Relaxed structures: P4/mmm K2PdCl4(001) on R-3c IrF3(10-11)

2 cells of K2PdCl4(001) on 4 of IrF3(10-11), with [1-10] along [10-1-2]; the film is strained by −1.3% and −4.1% in the plane and +2.1% along its normal. The learned potential PET-MAD placed the film on the substrate, for up to three pairs of terminations. DFT then relaxed up to 6 Å on each side of the interface, with the rest of the substrate held and the rest of the film rigid, and the same atoms of each slab alone.

The interface (40 Cl, 108 F, 36 Ir, 20 K and 10 Pd atoms), relaxed in r2SCAN+rVV10:
214
Lattice="0 9.4981 0 -9.7763 0 0 0 0 53.76" pbc="T T F"
F -8.191 3.015 7.245
F -3.303 3.015 7.245
F -5.898 5.1 8.115
F -1.01 5.1 8.115
F -8.273 0.588 8.244
F -3.385 0.588 8.244
Ir -9.384 2.333 8.49
Ir -4.496 2.333 8.49
F -6.479 7.976 8.714
F -1.59 7.976 8.714
F -8.408 5.311 9.109
F -3.519 5.311 9.109
F -5.702 1.025 9.447
F -0.813 1.025 9.447
Ir -5 4.269 9.505
Ir -0.112 4.269 9.505
Ir -7.291 9.296 9.785
Ir -2.403 9.296 9.785
F -6.757 3.437 10.051
F -1.869 3.437 10.051
F -8.867 8.106 10.096
F -3.979 8.106 10.096
F -5.637 5.947 10.768
F -0.749 5.947 10.768
F -8.229 1.188 10.932
F -3.341 1.188 10.932
F -9.052 3.775 11.309
F -4.164 3.775 11.309
F -6.47 8.57 11.457
F -1.581 8.57 11.457
Ir -7.394 2.749 11.816
Ir -2.505 2.749 11.816
Ir -9.732 7.452 11.791
Ir -4.844 7.452 11.791
F -5.721 1.671 12.143
F -0.832 1.671 12.143
F -8.09 6.351 12.098
F -3.202 6.351 12.098
F -6.494 4.252 12.79
F -1.606 4.252 12.79
F -8.899 8.956 12.843
F -4.011 8.956 12.843
F -8.122 2.071 13.537
F -3.234 2.071 13.537
F -5.678 6.82 13.537
F -0.789 6.82 13.537
Ir -4.888 0.976 13.833
Ir 0 0.976 13.833
Ir -7.332 5.725 13.833
Ir -2.444 5.725 13.833
F -8.987 4.629 14.128
F -4.099 4.629 14.128
F -6.543 9.378 14.128
F -1.655 9.378 14.128
F -5.753 2.477 14.843
F -0.865 2.477 14.843
F -8.197 7.226 14.843
F -3.309 7.226 14.843
F -8.987 0.325 15.558
F -4.099 0.325 15.558
F -6.543 5.074 15.558
F -1.655 5.074 15.558
Ir -4.888 3.979 15.854
Ir 0 3.979 15.854
Ir -7.332 8.728 15.854
Ir -2.444 8.728 15.854
F -8.122 2.884 16.149
F -3.234 2.884 16.149
F -5.678 7.633 16.149
F -0.789 7.633 16.149
F -6.467 0.732 16.864
F -1.579 0.732 16.864
F -8.911 5.481 16.864
F -4.023 5.481 16.864
F -5.678 3.329 17.579
F -0.789 3.329 17.579
F -8.122 8.078 17.579
F -3.234 8.078 17.579
Ir -7.332 2.233 17.875
Ir -2.444 2.233 17.875
Ir -4.888 6.982 17.875
Ir 0 6.982 17.875
F -8.987 1.138 18.17
F -4.099 1.138 18.17
F -6.543 5.887 18.17
F -1.655 5.887 18.17
F -8.197 3.735 18.885
F -3.309 3.735 18.885
F -5.753 8.484 18.885
F -0.865 8.484 18.885
F -6.543 1.583 19.601
F -1.655 1.583 19.601
F -8.987 6.332 19.601
F -4.099 6.332 19.601
Ir -4.888 0.488 19.896
Ir 0 0.488 19.896
Ir -7.332 5.237 19.896
Ir -2.444 5.237 19.896
F -5.678 4.141 20.191
F -0.789 4.141 20.191
F -8.122 8.89 20.191
F -3.234 8.89 20.191
F -8.906 1.984 20.916
F -4.013 1.978 20.917
F -6.477 6.746 20.899
F -1.599 6.751 20.899
F -8.123 4.614 21.634
F -3.239 4.614 21.634
F -5.673 9.3 21.604
F -0.804 9.3 21.597
Ir -9.772 3.506 21.902
Ir -4.885 3.498 21.899
Ir -7.335 8.231 21.944
Ir -2.464 8.229 21.951
F -6.503 2.365 22.132
F -1.619 2.373 22.12
F -8.964 7.137 22.387
F -4.089 7.128 22.427
F -5.753 5.016 22.856
F -0.862 5.029 22.859
F -8.175 0.231 22.989
F -3.292 0.22 23.018
F -8.943 2.941 23.617
F -4.073 2.908 23.611
F -6.548 7.533 23.661
F -1.689 7.527 23.667
Ir -7.301 1.801 23.889
Ir -2.411 1.806 23.883
Ir -4.94 6.386 24.106
Ir -0.049 6.423 24.078
F -5.758 0.724 24.246
F -0.845 0.763 24.225
F -8.189 5.377 24.56
F -3.365 5.285 24.651
F -6.412 3.324 24.81
F -1.533 3.348 24.773
F -9.102 7.819 25.224
F -4.235 7.76 25.302
F -8.09 1.306 25.582
F -3.175 1.321 25.585
F -5.884 5.747 25.743
F -1.031 5.871 25.701
K -6.722 8.696 26.038
K -1.759 8.73 26.022
Ir -7.404 4.416 26.192
Ir -2.512 4.308 26.255
Cl -1.556 2.892 27.705
Cl -6.571 3.041 27.82
Cl -8.782 5.285 27.782
Pd -8.977 2.925 27.857
Cl -3.827 5.084 27.968
Cl -9.025 0.655 28.428
Pd -3.888 7.358 28.445
Cl -4.001 0.177 28.565
Cl -6.199 7.262 28.6
Cl -1.576 7.336 28.636
K -6.541 0.236 30.329
K -1.608 0.256 30.397
K -6.536 4.935 30.382
K -1.658 4.911 30.361
Cl -4.113 0.142 32.42
Cl -8.951 0.283 32.418
Pd -8.976 2.587 32.417
Cl -6.667 2.608 32.422
Cl -1.51 2.562 32.42
Cl -9.001 4.892 32.42
Cl -4.063 5.032 32.418
Cl -6.398 7.311 32.42
Pd -4.088 7.336 32.417
Cl -1.778 7.357 32.422
K -6.531 0.21 34.468
K -1.644 0.212 34.467
K -6.533 4.961 34.467
K -1.643 4.959 34.468
Cl -4.113 0.142 36.513
Cl -8.951 0.283 36.512
Pd -8.976 2.587 36.511
Cl -6.667 2.608 36.516
Cl -1.51 2.562 36.514
Cl -9.001 4.892 36.513
Cl -4.063 5.032 36.512
Cl -6.398 7.311 36.514
Pd -4.088 7.336 36.511
Cl -1.778 7.357 36.516
K -6.531 0.21 38.561
K -1.644 0.212 38.561
K -6.533 4.961 38.561
K -1.643 4.959 38.561
Cl -4.113 0.142 40.607
Cl -8.951 0.283 40.605
Pd -8.976 2.587 40.605
Cl -6.667 2.608 40.609
Cl -1.51 2.562 40.607
Cl -9.001 4.892 40.607
Cl -4.063 5.032 40.605
Cl -6.398 7.311 40.607
Pd -4.088 7.336 40.605
Cl -1.778 7.357 40.609
K -6.53 0.213 42.629
K -1.642 4.962 42.629
K -1.645 0.211 42.7
K -6.533 4.96 42.7
Cl -4.104 0.148 44.713
Cl -8.955 0.273 44.701
Cl -1.508 2.546 44.735
Pd -8.973 2.586 44.683
Cl -6.662 2.623 44.737
Cl -8.992 4.897 44.713
Cl -4.067 5.022 44.701
Cl -6.396 7.295 44.735
Pd -4.085 7.335 44.683
Cl -1.774 7.372 44.737
K -6.533 0.211 46.488
K -1.644 4.96 46.488

The strained slab of P4/mmm K2PdCl4(001) alone (40 Cl, 20 K and 10 Pd atoms), relaxed in r2SCAN+rVV10:
70
Lattice="0 9.4981 0 -9.7763 0 0 0 0 33.6" pbc="T T F"
K -1.661 0.226 6.875
K -6.547 4.977 6.875
Cl -4.095 0.16 8.604
Cl -9.007 0.294 8.609
Pd -8.995 2.602 8.617
Cl -6.689 2.562 8.584
Cl -1.524 2.641 8.584
Cl -8.983 4.91 8.602
Cl -4.119 5.044 8.613
Cl -1.801 7.311 8.587
Cl -6.412 7.39 8.586
Pd -4.107 7.351 8.62
K -6.55 0.227 10.616
K -1.661 4.975 10.616
K -1.663 0.226 10.683
K -6.553 4.975 10.683
Cl -4.131 0.155 12.703
Cl -8.969 0.296 12.702
Pd -8.994 2.6 12.701
Cl -6.685 2.621 12.705
Cl -1.528 2.575 12.704
Cl -9.019 4.904 12.703
Cl -4.081 5.045 12.702
Cl -6.416 7.324 12.704
Pd -4.106 7.349 12.701
Cl -1.796 7.37 12.705
K -6.549 0.223 14.751
K -1.662 0.225 14.751
K -6.551 4.974 14.751
K -1.661 4.972 14.751
Cl -4.131 0.155 16.797
Cl -8.969 0.296 16.795
Pd -8.994 2.6 16.794
Cl -6.685 2.621 16.799
Cl -1.528 2.575 16.797
Cl -9.019 4.904 16.797
Cl -4.081 5.045 16.795
Cl -6.416 7.324 16.797
Pd -4.106 7.349 16.794
Cl -1.796 7.37 16.799
K -6.549 0.223 18.845
K -1.662 0.225 18.844
K -6.551 4.974 18.844
K -1.661 4.972 18.845
Cl -4.131 0.155 20.89
Cl -8.969 0.296 20.889
Pd -8.994 2.6 20.888
Cl -6.685 2.621 20.892
Cl -1.528 2.575 20.891
Cl -9.019 4.904 20.89
Cl -4.081 5.045 20.889
Cl -6.416 7.324 20.891
Pd -4.106 7.349 20.888
Cl -1.796 7.37 20.892
K -6.548 0.226 22.912
K -1.66 4.975 22.912
K -1.663 0.224 22.984
K -6.551 4.973 22.984
Cl -4.122 0.161 24.996
Cl -8.973 0.286 24.985
Pd -8.991 2.599 24.966
Cl -6.68 2.636 25.021
Cl -1.526 2.559 25.018
Cl -9.01 4.91 24.996
Cl -4.085 5.035 24.985
Cl -6.414 7.308 25.018
Pd -4.103 7.348 24.966
Cl -1.792 7.385 25.021
K -6.551 0.224 26.771
K -1.663 4.973 26.771
